Relaxed structures from a DFT study of the etch step *Ga + *NH2 + HF(g) → *Ga-F + NH3(g) (HF turning NH2 into NH3; once the site has reacted with 1 HF) on GaN(10-10), with one OH on each top Ga and one H on each top N

They can include metastable forms, forms that only their symmetry keeps from distorting, and reference structures, such as a clean host or a free molecule. Many lattices were held, and may come from another functional. Learned potentials proposed many of the starting structures, and made any amorphous part.

A slab (2 F, 48 Ga, 23 H, 47 N and 12 O atoms), relaxed in r2SCAN+rVV10 with the first 66 atoms held:
132
Lattice="10.8451 0 0 -4.9375 9.0948 0 0 0 27.5" pbc="T T F"
H 3.904 1.335 6
H 6.695 2.85 6.001
H -1.358 4.366 6.001
H 1.434 5.881 6
H 4.227 7.397 6
H -3.826 8.913 6
O 1.875 0.175 6.474
O 4.667 1.692 6.474
O 7.458 3.207 6.474
O -0.595 4.723 6.474
O 2.197 6.238 6.474
O 4.99 7.754 6.474
H 8.355 1.286 7.27
H 0.302 2.801 7.27
H 3.094 4.317 7.27
H 5.886 5.833 7.27
H -2.167 7.349 7.27
H 0.626 8.865 7.27
Ga 1.416 0.73 8.147
Ga 4.208 2.245 8.147
Ga 7 3.761 8.147
Ga -1.053 5.277 8.147
Ga 1.739 6.793 8.147
Ga 4.531 8.308 8.147
N 8.535 0.926 8.213
N 0.482 2.442 8.213
N 3.275 3.957 8.213
N 6.067 5.473 8.213
N -1.986 6.989 8.213
N 0.806 8.505 8.213
Ga 6.812 0.773 9.089
N 3.098 0.956 9.089
Ga -1.241 2.288 9.089
N 5.89 2.471 9.089
Ga 1.551 3.804 9.089
N -2.163 3.987 9.089
Ga 4.343 5.32 9.089
N 0.629 5.503 9.089
Ga -3.71 6.836 9.089
N 3.421 7.019 9.089
Ga -0.918 8.352 9.089
N -4.632 8.535 9.089
Ga 0.002 0.001 10.917
N 7.124 0.199 10.915
Ga 2.794 1.516 10.917
N -0.929 1.715 10.915
Ga 5.586 3.032 10.918
N 1.863 3.231 10.915
Ga -2.467 4.548 10.918
N 4.656 4.747 10.915
Ga 0.325 6.064 10.917
N -3.397 6.262 10.915
Ga 3.117 7.58 10.917
N -0.605 7.778 10.915
Ga 5.424 0.001 11.837
N 1.702 0.199 11.839
Ga 8.216 1.518 11.838
N 4.494 1.715 11.839
Ga 0.163 3.033 11.837
N 7.285 3.231 11.841
Ga 2.955 4.549 11.837
N -0.767 4.746 11.839
Ga 5.747 6.064 11.838
N 2.025 6.262 11.839
Ga -2.306 7.58 11.837
N 4.817 7.778 11.839
Ga 1.401 0.76 13.67
N 8.517 0.946 13.668
Ga 4.208 2.292 13.653
N 0.468 2.472 13.668
Ga 6.978 3.793 13.676
N 3.265 3.999 13.672
Ga -1.073 5.312 13.674
N 6.057 5.511 13.687
Ga 1.718 6.833 13.676
N -2 7.024 13.675
Ga 4.506 8.323 13.667
N 0.776 8.538 13.684
Ga 6.815 0.756 14.601
N 3.119 0.962 14.555
Ga 9.607 2.272 14.579
N 5.89 2.478 14.613
Ga 1.547 3.822 14.572
N 8.683 3.978 14.584
Ga 4.36 5.307 14.626
N 0.619 5.529 14.6
Ga -3.67 6.805 14.638
N 3.418 7.018 14.611
Ga -0.922 8.324 14.641
N 6.221 8.515 14.583
Ga 2.905 1.688 16.295
N 7.11 0.19 16.427
N 9.903 1.68 16.411
N 1.868 3.257 16.382
Ga 8.389 4.516 16.425
Ga 0.29 6.068 16.449
Ga 3.083 7.579 16.443
Ga 5.782 9.065 16.352
Ga 5.595 3.064 16.452
N 4.66 4.756 16.465
N -3.351 6.235 16.464
N -0.676 7.785 16.497
F 1.682 0.378 16.951
N 4.505 1.684 17.321
Ga 0.204 2.949 17.349
N 7.311 3.182 17.324
N -0.72 4.63 17.26
N 2.018 6.232 17.329
N 4.825 7.727 17.31
Ga 8.215 1.472 17.387
Ga 2.968 4.531 17.414
Ga 5.807 6.04 17.437
Ga 0.489 9.055 17.397
Ga -2.227 7.29 17.676
H 4.261 2.077 18.244
H -0.873 5.024 18.213
H 7.111 3.582 18.254
H 1.814 6.598 18.268
H 4.667 8.11 18.25
F -3.598 7.945 18.726
O 8.436 0.729 19.041
O 3.219 3.732 19.02
O 6.146 5.219 19.017
O 0.454 2.445 19.085
O -1.326 6.489 19.062
O 0.825 8.412 19.069
H 0.786 1.543 19.179
H 2.371 3.422 19.378
H -0.658 7.087 19.436
H 1.57 8.876 19.482
H 9.015 1.254 19.608
H 6.588 5.814 19.634

A slab (2 F, 48 Ga, 23 H, 47 N and 12 O atoms), relaxed in r2SCAN+rVV10 with the first 66 atoms held:
132
Lattice="10.8451 0 0 -4.9375 9.0948 0 0 0 27.5" pbc="T T F"
H 3.904 1.334 6
H 6.695 2.85 6.001
H -1.358 4.366 6.001
H 1.434 5.881 6.001
H 4.227 7.397 6
H -3.826 8.913 6
O 1.875 0.176 6.474
O 4.667 1.692 6.474
O 7.458 3.207 6.474
O -0.595 4.723 6.474
O 2.197 6.238 6.474
O 4.99 7.754 6.474
H 8.355 1.286 7.27
H 0.302 2.801 7.27
H 3.094 4.317 7.27
H 5.886 5.833 7.27
H -2.167 7.349 7.27
H 0.626 8.865 7.27
Ga 1.416 0.73 8.147
Ga 4.208 2.245 8.147
Ga 7 3.761 8.147
Ga -1.053 5.277 8.147
Ga 1.739 6.793 8.147
Ga 4.531 8.308 8.147
N 8.535 0.926 8.213
N 0.482 2.442 8.213
N 3.274 3.957 8.214
N 6.067 5.473 8.214
N -1.986 6.989 8.214
N 0.806 8.505 8.213
Ga 6.812 0.773 9.089
N 3.098 0.956 9.089
Ga -1.241 2.288 9.089
N 5.89 2.471 9.09
Ga 1.551 3.804 9.089
N -2.163 3.987 9.09
Ga 4.343 5.32 9.089
N 0.629 5.503 9.089
Ga -3.71 6.836 9.089
N 3.421 7.019 9.089
Ga -0.918 8.352 9.089
N -4.632 8.535 9.089
Ga 0.002 0.001 10.917
N 7.124 0.199 10.915
Ga 2.794 1.516 10.917
N -0.929 1.715 10.915
Ga 5.586 3.032 10.918
N 1.864 3.231 10.915
Ga -2.467 4.548 10.918
N 4.656 4.746 10.915
Ga 0.325 6.064 10.917
N -3.397 6.262 10.915
Ga 3.117 7.58 10.917
N -0.605 7.778 10.915
Ga 5.424 0.001 11.837
N 1.702 0.199 11.839
Ga 8.216 1.518 11.838
N 4.494 1.715 11.839
Ga 0.163 3.033 11.837
N 7.285 3.231 11.84
Ga 2.955 4.549 11.837
N -0.767 4.746 11.839
Ga 5.748 6.064 11.838
N 2.025 6.262 11.839
Ga -2.306 7.58 11.837
N 4.817 7.778 11.839
Ga 1.398 0.756 13.672
N 8.519 0.947 13.667
Ga 4.203 2.292 13.655
N 0.472 2.472 13.671
Ga 6.977 3.792 13.674
N 3.259 3.996 13.673
Ga -1.073 5.31 13.674
N 6.06 5.512 13.68
Ga 1.715 6.832 13.673
N -2.002 7.022 13.678
Ga 4.51 8.325 13.67
N 0.773 8.537 13.682
Ga 6.815 0.758 14.595
N 3.113 0.964 14.563
Ga 9.61 2.271 14.579
N 5.888 2.478 14.608
Ga 1.546 3.815 14.587
N 8.683 3.975 14.58
Ga 4.359 5.312 14.608
N 0.621 5.525 14.601
Ga -3.674 6.801 14.642
N 3.414 7.02 14.601
Ga -0.924 8.327 14.638
N -4.622 8.517 14.598
Ga 2.892 1.663 16.315
N 7.109 0.197 16.419
N 9.913 1.694 16.408
Ga 5.59 3.071 16.442
N 1.874 3.248 16.416
Ga 8.389 4.506 16.419
N 4.669 4.767 16.434
Ga 0.287 6.077 16.444
Ga 3.079 7.587 16.43
Ga 5.795 9.081 16.377
N -3.357 6.214 16.467
N -0.676 7.791 16.492
F 1.718 0.308 16.991
N 4.505 1.687 17.318
N 7.307 3.175 17.319
N -0.727 4.648 17.255
N 2.018 6.235 17.316
N 4.809 7.738 17.295
Ga 8.225 1.466 17.384
Ga 0.199 2.96 17.372
Ga 2.981 4.544 17.386
Ga 5.8 6.062 17.439
Ga 0.494 9.06 17.39
Ga -2.232 7.288 17.667
H 4.261 2.065 18.245
H -0.875 5.034 18.208
H 4.651 8.116 18.238
H 7.111 3.541 18.26
H 1.821 6.594 18.259
F -3.712 7.734 18.691
O 8.477 0.757 19.042
O 0.281 2.255 19.036
O 3.217 3.787 19.025
O 5.848 5.187 19.049
O -1.299 6.553 19.065
O 0.854 8.44 19.067
H -0.606 7.148 19.398
H 9.235 1.178 19.478
H 1.038 2.567 19.548
H 3.977 4.211 19.457
H 1.613 8.896 19.464
H 6.32 5.729 19.693

A slab (2 F, 48 Ga, 23 H, 47 N and 12 O atoms), relaxed in r2SCAN+rVV10 with the first 66 atoms held:
132
Lattice="10.8451 0 0 -4.9375 9.0948 0 0 0 27.5" pbc="T T F"
H 3.904 1.335 6
H 6.695 2.85 6.001
H -1.358 4.366 6.001
H 1.434 5.881 6
H 4.227 7.397 6
H -3.826 8.913 6
O 1.875 0.175 6.474
O 4.667 1.692 6.474
O 7.458 3.207 6.474
O -0.595 4.723 6.474
O 2.197 6.238 6.474
O 4.99 7.754 6.474
H 8.355 1.286 7.27
H 0.302 2.801 7.27
H 3.094 4.317 7.27
H 5.886 5.833 7.27
H -2.167 7.349 7.27
H 0.626 8.865 7.27
Ga 1.416 0.73 8.147
Ga 4.208 2.245 8.147
Ga 7 3.761 8.147
Ga -1.053 5.277 8.147
Ga 1.739 6.793 8.147
Ga 4.531 8.308 8.147
N 8.535 0.926 8.213
N 0.482 2.442 8.213
N 3.275 3.957 8.213
N 6.067 5.473 8.213
N -1.986 6.989 8.213
N 0.806 8.505 8.213
Ga 6.812 0.773 9.089
N 3.098 0.956 9.089
Ga -1.241 2.288 9.089
N 5.89 2.471 9.089
Ga 1.551 3.804 9.089
N -2.163 3.987 9.089
Ga 4.343 5.32 9.089
N 0.629 5.503 9.089
Ga -3.71 6.836 9.089
N 3.421 7.019 9.089
Ga -0.918 8.352 9.089
N -4.632 8.535 9.089
Ga 0.002 0.001 10.917
N 7.124 0.199 10.915
Ga 2.794 1.516 10.917
N -0.929 1.715 10.915
Ga 5.586 3.032 10.918
N 1.863 3.231 10.915
Ga -2.467 4.548 10.918
N 4.656 4.747 10.915
Ga 0.325 6.064 10.917
N -3.397 6.262 10.915
Ga 3.117 7.58 10.917
N -0.605 7.778 10.915
Ga 5.424 0.001 11.837
N 1.702 0.199 11.839
Ga 8.216 1.518 11.838
N 4.494 1.715 11.839
Ga 0.163 3.033 11.837
N 7.285 3.231 11.841
Ga 2.955 4.549 11.837
N -0.767 4.746 11.839
Ga 5.747 6.064 11.838
N 2.025 6.262 11.839
Ga -2.306 7.58 11.837
N 4.817 7.778 11.839
Ga 1.4 0.756 13.672
N 8.513 0.96 13.666
Ga 4.203 2.277 13.668
N 0.47 2.47 13.671
Ga 6.975 3.799 13.675
N 3.266 3.986 13.671
Ga -1.07 5.313 13.675
N 6.06 5.519 13.684
Ga 1.719 6.826 13.675
N -1.999 7.026 13.681
Ga 4.489 8.333 13.654
N 0.782 8.534 13.678
Ga 6.814 0.756 14.606
N 3.111 0.944 14.595
Ga -1.247 2.296 14.573
N 5.892 2.477 14.603
Ga 1.565 3.785 14.592
N -2.174 4.007 14.598
Ga 4.355 5.314 14.599
N 0.639 5.494 14.589
Ga -3.682 6.829 14.635
N 3.416 7.025 14.606
Ga -0.901 8.313 14.644
N 6.197 8.524 14.562
Ga 10.662 0.003 16.312
N 7.107 0.206 16.428
Ga 2.884 1.601 16.376
N 9.892 1.723 16.392
Ga 5.597 3.059 16.435
N 1.884 3.214 16.433
Ga -2.459 4.579 16.438
N 4.669 4.754 16.42
Ga 0.353 6.044 16.426
Ga 3.079 7.598 16.442
N -3.362 6.322 16.49
N -0.582 7.733 16.473
F 1.601 0.246 16.957
N 4.536 1.684 17.317
N 7.312 3.221 17.314
N -0.712 4.67 17.27
N 2.063 6.211 17.317
N 4.836 7.752 17.313
Ga 8.209 1.496 17.371
Ga 0.194 2.958 17.369
Ga 2.996 4.516 17.398
Ga 5.775 6.035 17.394
Ga 0.478 9.038 17.475
Ga -2.121 7.379 17.634
H -0.936 4.987 18.226
H 1.845 6.606 18.245
H 4.634 8.143 18.244
H 4.276 2.03 18.251
H 7.103 3.568 18.258
F -1.774 8.831 18.711
O 8.538 0.799 19.023
O 0.268 2.261 19.039
O 3.245 3.771 19.037
O 1.09 8.337 19.036
O 5.902 5.312 19.059
O -2.161 6.205 19.072
H 9.299 1.244 19.433
H 1.859 8.829 19.369
H 1.065 2.507 19.525
H 3.969 4.213 19.507
H 6.734 5.609 19.465
H -1.804 6.682 19.832

A slab (2 F, 48 Ga, 23 H, 47 N and 12 O atoms), relaxed in r2SCAN+rVV10 with the first 66 atoms held:
132
Lattice="10.8451 0 0 -4.9375 9.0948 0 0 0 27.5" pbc="T T F"
H 3.904 1.335 6
H 6.695 2.85 6.001
H -1.358 4.366 6.001
H 1.434 5.881 6
H 4.227 7.397 6
H -3.826 8.913 6
O 1.875 0.175 6.474
O 4.667 1.692 6.474
O 7.458 3.207 6.474
O -0.595 4.723 6.474
O 2.197 6.238 6.474
O 4.99 7.754 6.474
H 8.355 1.286 7.27
H 0.302 2.801 7.27
H 3.094 4.317 7.27
H 5.886 5.833 7.27
H -2.167 7.349 7.27
H 0.626 8.865 7.27
Ga 1.416 0.73 8.147
Ga 4.208 2.245 8.147
Ga 7 3.761 8.147
Ga -1.053 5.277 8.147
Ga 1.739 6.793 8.147
Ga 4.531 8.308 8.147
N 8.535 0.926 8.213
N 0.482 2.442 8.213
N 3.275 3.957 8.213
N 6.067 5.473 8.213
N -1.986 6.989 8.213
N 0.806 8.505 8.213
Ga 6.812 0.773 9.089
N 3.098 0.956 9.089
Ga -1.241 2.288 9.089
N 5.89 2.471 9.089
Ga 1.551 3.804 9.089
N -2.163 3.987 9.089
Ga 4.343 5.32 9.089
N 0.629 5.503 9.089
Ga -3.71 6.836 9.089
N 3.421 7.019 9.089
Ga -0.918 8.352 9.089
N -4.632 8.535 9.089
Ga 0.002 0.001 10.917
N 7.124 0.199 10.915
Ga 2.794 1.516 10.917
N -0.929 1.715 10.915
Ga 5.586 3.032 10.918
N 1.863 3.231 10.915
Ga -2.467 4.548 10.918
N 4.656 4.747 10.915
Ga 0.325 6.064 10.917
N -3.397 6.262 10.915
Ga 3.117 7.58 10.917
N -0.605 7.778 10.915
Ga 5.424 0.001 11.837
N 1.702 0.199 11.839
Ga 8.216 1.518 11.838
N 4.494 1.715 11.839
Ga 0.163 3.033 11.837
N 7.285 3.231 11.841
Ga 2.955 4.549 11.837
N -0.767 4.746 11.839
Ga 5.747 6.064 11.838
N 2.025 6.262 11.839
Ga -2.306 7.58 11.837
N 4.817 7.778 11.839
Ga 1.386 0.746 13.686
N 8.517 0.95 13.663
Ga 4.208 2.289 13.65
N 0.464 2.463 13.672
Ga 6.973 3.798 13.669
N 3.252 3.983 13.68
Ga -1.073 5.308 13.673
N 6.047 5.516 13.675
Ga 1.731 6.818 13.673
N -2.01 7.024 13.678
Ga 4.525 8.34 13.693
N 0.796 8.527 13.664
N 3.127 0.961 14.548
Ga 6.824 0.746 14.594
Ga 9.597 2.282 14.58
N 5.896 2.467 14.599
Ga 1.55 3.766 14.614
N 8.67 3.992 14.57
Ga 4.348 5.302 14.599
N 0.645 5.483 14.58
Ga -3.714 6.842 14.615
N 3.423 7.017 14.608
Ga -0.896 8.327 14.587
N -4.643 8.563 14.681
Ga 2.897 1.612 16.323
N 7.118 0.171 16.421
N 9.839 1.765 16.401
Ga 5.579 3.042 16.426
Ga 8.365 4.504 16.406
N 4.646 4.73 16.42
Ga 0.37 6.017 16.41
N 7.44 6.219 16.426
Ga 3.11 7.566 16.444
N -0.541 7.732 16.401
N 1.84 3.173 16.478
Ga 10.75 0.08 16.56
F -2.923 9.03 16.792
N -0.773 4.725 17.238
N 4.518 1.647 17.31
N 7.278 3.192 17.32
N 2.063 6.187 17.332
Ga -2.131 7.29 17.343
N 4.829 7.716 17.34
Ga 8.19 1.479 17.382
Ga 2.977 4.475 17.434
Ga 5.757 6.008 17.379
Ga 0.515 9.031 17.383
Ga 0.15 2.922 17.504
F 0.48 0.862 18.247
H 4.289 2.043 18.236
H -0.878 4.948 18.234
H 7.078 3.566 18.256
H 1.819 6.54 18.267
H 4.628 8.041 18.294
O 8.3 0.739 19.047
O 3.468 3.76 19.03
O 6.01 5.309 19.048
O 0.685 8.31 19.048
O -2.201 7.11 19.118
O 0.135 3.307 19.281
H 4.219 4.252 19.401
H -1.42 7.5 19.542
H 1.39 8.756 19.54
H 8.958 1.18 19.6
H 6.651 5.82 19.561
H 0.66 2.678 19.787
